Relaxed crystal structures

FeCoAl (Cmmm), relaxed in r2SCAN:
{"group": "Cmmm", "cell": {"a": 12.253, "b": 3.984, "c": 2.896}, "sites": [["Fe", "2a", 0, 0, 0], ["Fe", "2c", 0.5, 0, 0.5], ["Co", "4h", 0.1607, 0, 0.5], ["Al", "4g", 0.3272, 0, 0]]}
